Relaxed structures: P6/mmm ZrB2(10-11) on Cmcm CaSO4(001)

3 cells of ZrB2(10-11) on 2 of CaSO4(001), with [11-2-3] along [1-10]; the film is strained by +4.3% and −3.3% in the plane and +0.0% along its normal. The learned potential PET-MAD placed the film on the substrate, for up to three pairs of terminations. DFT then relaxed up to 6 Å on each side of the interface, with the rest of the substrate held and the rest of the film rigid, and the same atoms of each slab alone.

The interface (36 B, 12 Ca, 48 O, 12 S and 18 Zr atoms), relaxed in r2SCAN+rVV10:
126
Lattice="4.6484 0 0 1.08 9.2339 0 0 0 46.08" pbc="T T F"
O 3.858 0.873 6.512
O 4.398 5.49 6.512
O 1.76 1.453 7.63
S 3.244 1.568 7.642
O 3.531 3.028 7.624
O 2.3 6.07 7.63
S 3.784 6.185 7.642
O 4.071 7.645 7.624
Ca 1.138 3.932 7.733
Ca 1.678 8.549 7.733
O 3.792 0.959 8.888
O 4.332 5.576 8.888
O 1.389 3.661 10.001
O 1.929 8.278 10.001
Ca 4.038 0.687 11.177
O 1.666 1.557 11.192
S 1.976 3.002 11.189
O 3.447 3.141 11.194
Ca 4.578 5.303 11.177
O 2.206 6.174 11.192
S 2.516 7.619 11.189
O 3.987 7.758 11.194
O 1.382 3.671 12.365
O 1.922 8.288 12.365
O 3.807 0.946 13.492
O 4.347 5.563 13.492
O 1.751 1.469 14.671
S 3.219 1.606 14.671
O 3.526 3.049 14.671
Ca 1.154 3.927 14.671
O 2.291 6.086 14.671
S 3.759 6.223 14.671
O 4.066 7.666 14.671
Ca 1.694 8.544 14.671
O 3.807 0.946 15.851
O 4.347 5.563 15.851
O 1.382 3.671 16.978
O 1.922 8.288 16.978
Ca 4.035 0.69 18.157
O 1.662 1.568 18.157
S 1.969 3.011 18.157
O 3.438 3.148 18.157
Ca 4.575 5.307 18.157
O 2.202 6.185 18.157
S 2.509 7.628 18.157
O 3.978 7.765 18.157
O 1.382 3.671 19.337
O 1.922 8.288 19.337
O 3.807 0.946 20.463
O 4.347 5.563 20.463
O 1.734 1.479 21.619
S 3.206 1.616 21.639
O 3.522 3.059 21.631
Ca 1.151 3.939 21.634
Ca 1.686 8.556 21.613
O 2.296 6.09 21.661
S 3.769 6.221 21.66
O 4.076 7.669 21.659
O 3.776 0.954 22.832
O 4.369 5.557 22.839
O 1.478 3.569 23.894
O 1.927 8.415 23.906
O 2.188 6.172 24.845
O 3.607 3.122 25.033
S 2.43 7.61 25.042
Ca 4.082 0.688 25.134
S 2.125 3.071 25.111
Ca 4.596 5.333 25.22
O 3.884 7.798 25.187
O 1.765 1.653 25.36
O 1.679 3.98 26.196
O 1.655 8.097 26.213
B 4.364 5.437 28.276
B 0.869 2.299 28.401
Zr 2.017 4.496 28.433
Zr 5.515 7.635 28.419
B 3.263 8.542 28.388
Zr 3.213 1.458 28.628
B 0.961 0.592 28.915
B 4.404 3.646 28.874
B 3.255 6.762 28.882
B 4.557 0.175 30.342
B 3.351 3.285 30.337
B 2.173 6.345 30.296
Zr 4.53 5.481 30.708
Zr 1.069 2.397 30.769
Zr 3.342 8.545 30.767
B 2.233 4.609 31.041
B 1.049 7.675 31.044
B 3.419 1.527 31.081
B 2.41 1.138 32.532
B 1.219 4.229 32.518
B 4.681 7.282 32.513
Zr 0.108 0.261 32.896
Zr 3.567 3.349 32.883
Zr 2.378 6.42 32.878
B 1.279 2.473 33.246
B 4.738 5.551 33.246
B 3.548 8.629 33.246
B 0.279 2.091 34.683
B 3.737 5.169 34.683
B 2.548 8.247 34.683
Zr 2.634 1.222 35.038
Zr 1.444 4.3 35.038
Zr 4.903 7.378 35.038
B 0.343 0.354 35.398
B 3.802 3.432 35.398
B 2.612 6.51 35.398
B 2.788 3.045 36.855
B 1.599 6.123 36.855
B 5.058 9.201 36.855
Zr 0.492 2.174 37.17
Zr 3.951 5.252 37.17
Zr 2.761 8.33 37.17
B 2.848 1.306 37.569
B 1.658 4.384 37.569
B 5.117 7.462 37.569
B 1.809 0.911 39.089
B 0.619 3.989 39.089
B 4.078 7.067 39.089
Zr 4.176 0.044 39.343
Zr 2.987 3.122 39.343
Zr 1.797 6.2 39.343
B 0.649 2.235 39.594
B 4.108 5.313 39.594
B 2.919 8.391 39.594

The slab of Cmcm CaSO4(001) alone (12 Ca, 48 O and 12 S atoms), relaxed in r2SCAN+rVV10:
72
Lattice="4.6484 0 0 1.08 9.2339 0 0 0 33.6" pbc="T T F"
O 3.858 0.873 6.899
O 4.398 5.49 6.899
O 1.76 1.453 8.017
S 3.244 1.568 8.029
O 3.531 3.028 8.011
O 2.3 6.07 8.017
S 3.784 6.185 8.029
O 4.071 7.645 8.011
Ca 1.138 3.932 8.12
Ca 1.678 8.549 8.12
O 3.792 0.959 9.275
O 4.332 5.576 9.275
O 1.389 3.661 10.387
O 1.929 8.278 10.387
Ca 4.038 0.687 11.564
O 1.666 1.557 11.579
S 1.976 3.002 11.576
O 3.447 3.141 11.581
Ca 4.578 5.303 11.564
O 2.206 6.174 11.579
S 2.516 7.619 11.576
O 3.987 7.758 11.581
O 1.382 3.671 12.752
O 1.922 8.288 12.752
O 3.807 0.946 13.879
O 4.347 5.563 13.879
O 1.751 1.469 15.059
S 3.219 1.606 15.059
O 3.526 3.049 15.059
Ca 1.154 3.927 15.059
O 2.291 6.086 15.059
S 3.759 6.223 15.059
O 4.066 7.666 15.059
Ca 1.694 8.544 15.059
O 3.807 0.946 16.238
O 4.347 5.563 16.238
O 1.382 3.671 17.365
O 1.922 8.288 17.365
Ca 4.035 0.69 18.544
O 1.662 1.568 18.544
S 1.969 3.011 18.544
O 3.438 3.148 18.544
Ca 4.575 5.307 18.544
O 2.202 6.185 18.544
S 2.509 7.628 18.544
O 3.978 7.765 18.544
O 1.382 3.671 19.724
O 1.922 8.288 19.724
O 3.807 0.946 20.85
O 4.347 5.563 20.85
O 1.742 1.474 22.026
S 3.214 1.613 22.028
O 3.523 3.058 22.026
Ca 1.152 3.93 22.035
O 2.282 6.091 22.027
S 3.754 6.231 22.027
O 4.064 7.676 22.026
Ca 1.692 8.547 22.035
O 3.802 0.953 23.215
O 4.342 5.57 23.215
O 1.389 3.669 24.328
O 1.929 8.286 24.328
Ca 4.041 0.69 25.482
Ca 4.581 5.307 25.482
O 1.648 1.595 25.587
S 1.935 3.056 25.571
O 3.42 3.171 25.586
O 2.188 6.212 25.586
S 2.475 7.673 25.571
O 3.961 7.788 25.586
O 1.321 3.747 26.703
O 1.861 8.364 26.703

The strained slab of P6/mmm ZrB2(10-11) alone (36 B and 18 Zr atoms), relaxed in r2SCAN+rVV10:
54
Lattice="4.6484 0 0 1.08 9.2339 0 0 0 25.6" pbc="T T F"
B 0.995 2.35 7.186
B 4.454 5.428 7.186
B 3.265 8.506 7.186
Zr 3.279 1.451 7.364
Zr 2.089 4.529 7.364
Zr 0.9 7.606 7.364
B 1.025 0.586 7.72
B 4.484 3.664 7.72
B 3.295 6.742 7.72
B 4.609 0.184 9.161
B 3.419 3.262 9.161
B 2.23 6.34 9.161
Zr 1.128 2.394 9.591
Zr 4.587 5.472 9.591
Zr 3.398 8.55 9.591
B 3.478 1.522 9.89
B 2.289 4.6 9.89
B 1.099 7.678 9.89
B 2.464 1.134 11.36
B 1.274 4.212 11.36
B 4.733 7.29 11.36
Zr 0.162 0.262 11.723
Zr 3.621 3.34 11.722
Zr 2.431 6.418 11.722
B 1.333 2.47 12.085
B 4.792 5.547 12.085
B 3.602 8.625 12.085
B 0.332 2.088 13.522
B 3.791 5.166 13.522
B 2.602 8.244 13.522
Zr 2.687 1.219 13.876
Zr 1.498 4.297 13.876
Zr 4.957 7.375 13.876
B 0.397 0.351 14.237
B 3.856 3.429 14.237
B 2.666 6.507 14.237
B 2.842 3.042 15.693
B 1.653 6.12 15.693
B 5.112 9.198 15.693
Zr 0.546 2.17 16.009
Zr 4.005 5.248 16.009
Zr 2.815 8.326 16.009
B 2.902 1.303 16.407
B 1.712 4.381 16.407
B 5.171 7.459 16.407
B 1.863 0.908 17.927
B 0.673 3.986 17.927
B 4.132 7.064 17.927
Zr 4.23 0.041 18.181
Zr 3.041 3.119 18.181
Zr 1.851 6.197 18.181
B 0.703 2.232 18.432
B 4.162 5.31 18.432
B 2.972 8.387 18.432
